Relaxed point defects in HgMo2Te4 (P-3m1)

Each is one defect in a periodic cell, named by the atoms that it adds and removes. Nearby atoms may have rearranged, and its site needn't be the most stable one. Unless it was free, the lattice is the bulk crystal's, which may come from another functional.

One Te vacancy (Hg9Mo18Te35), relaxed in r2SCAN+rVV10:
62
Lattice="-10.6012 0 0 5.3006 -9.1809 0 -15.9019 9.1809 17.0829" pbc="T T T"
Hg -5.249 -9.151 0.004
Hg -1.818 -9.151 0.004
Hg -3.534 -6.18 0.004
Te -5.253 -5.189 3.149
Te -1.815 -5.189 3.149
Te -8.834 -5.101 3.096
Te -10.549 -1.955 3.149
Te -7.12 -1.955 3.149
Te -12.268 1.022 3.149
Te -5.401 1.022 3.149
Te -3.534 -2.04 3.173
Mo -10.596 -4.084 4.904
Mo -7.073 -4.084 4.904
Mo -3.534 -4.122 4.943
Mo -12.332 -0.999 4.943
Mo -5.336 -0.999 4.943
Mo -14.135 2.047 4.904
Mo -8.834 -0.884 4.985
Mo -10.484 1.972 4.985
Mo -7.185 1.972 4.985
Te -8.834 -5.101 6.693
Te -5.318 -5.132 6.722
Te -1.749 -5.132 6.722
Te -10.565 -2.04 6.722
Te -7.103 -2.04 6.722
Te -3.534 -2.04 6.717
Te -12.35 1.051 6.722
Te -5.319 1.051 6.722
Te -8.834 1.02 6.868
Te -15.9 -1.021 10.275
Te -12.37 -1.021 10.275
Te -8.834 -1.024 10.275
Te -17.665 2.042 10.275
Te -14.135 2.04 10.275
Te -10.605 2.042 10.275
Te -19.436 5.102 10.275
Te -15.902 5.101 10.275
Te -12.368 5.101 10.275
Mo -14.135 -2.04 12.077
Mo -10.602 -2.04 12.075
Mo -7.066 -2.04 12.075
Mo -15.901 1.019 12.075
Mo -12.368 1.019 12.075
Mo -8.834 1.02 12.068
Mo -17.669 4.081 12.075
Mo -14.135 4.08 12.073
Mo -10.601 4.081 12.075
Te -15.903 -1.019 13.873
Te -12.367 -1.019 13.873
Te -8.834 -1.017 13.868
Te -17.671 2.039 13.868
Te -14.135 2.04 13.869
Te -10.599 2.039 13.868
Te -19.436 5.099 13.873
Te -15.902 5.1 13.869
Te -12.368 5.1 13.869
Hg -15.913 3.054 17.047
Hg -12.357 3.054 17.047
Hg -14.135 6.134 17.047
Hg -14.135 0.012 17.08
Hg -21.213 6.115 17.08
Hg -17.658 6.115 17.08
